Relaxed structures: Fd-3m Ge(100) on Fm-3m MgSe(100)

1 cell of Ge(100) on 1 of MgSe(100), with [01-1] along [011]; the film is strained by −3.7% and −3.7% in the plane and +3.3% along its normal. The learned potential PET-MAD placed the film on the substrate, for up to three pairs of terminations. DFT then relaxed up to 6 Å on each side of the interface, with the rest of the substrate held and the rest of the film rigid, and the same atoms of each slab alone.

The interface (Ge16H2Mg7Se7), relaxed in r2SCAN+rVV10:
32
Lattice="3.8544 0 0 0 3.8544 0 0 0 56" pbc="T T F"
Se 1.933 1.92 6.971
Mg 0.005 3.851 7.185
Mg 1.928 1.928 9.708
Se 3.853 3.852 9.815
Mg 0 0 12.503
Se 1.927 1.927 12.503
Se 0 0 15.228
Mg 1.927 1.927 15.228
Mg 0 0 17.954
Se 1.927 1.927 17.954
Se 0.004 0.038 20.677
Mg 1.931 1.968 20.733
Mg 0.006 0.071 23.357
Se 1.934 1.981 23.477
Ge 0.018 3.537 26.134
Ge 1.945 3.161 27.527
Ge 1.942 1.235 28.997
Ge 0.015 1.274 30.47
Ge 0.014 3.198 31.931
Ge 1.941 3.198 33.393
Ge 1.941 1.271 34.855
Ge 0.014 1.271 36.316
Ge 0.014 3.198 37.778
Ge 1.941 3.198 39.239
Ge 1.941 1.271 40.7
Ge 0.014 1.271 42.162
Ge 0.019 3.198 43.622
Ge 1.947 3.198 45.082
Ge 1.949 1.27 46.535
Ge 0.024 1.288 47.96
H 0.019 0.126 48.93
H 0.016 2.474 48.899

The strained slab of Fd-3m Ge(100) alone (Ge16H2), relaxed in r2SCAN+rVV10:
18
Lattice="3.8544 0 0 0 3.8544 0 0 0 36" pbc="T T F"
Ge 0.01 0.301 6.776
Ge 1.937 3.302 8.039
Ge 1.937 1.395 9.556
Ge 0.01 1.397 11.029
Ge 0.009 3.323 12.492
Ge 1.937 3.323 13.954
Ge 1.937 1.396 15.415
Ge 0.009 1.396 16.877
Ge 0.009 3.323 18.338
Ge 1.937 3.323 19.8
Ge 1.937 1.396 21.261
Ge 0.009 1.396 22.723
Ge 0.014 3.323 24.183
Ge 1.942 3.322 25.643
Ge 1.944 1.395 27.096
Ge 0.019 1.413 28.521
H 0.014 0.251 29.491
H 0.011 2.599 29.46
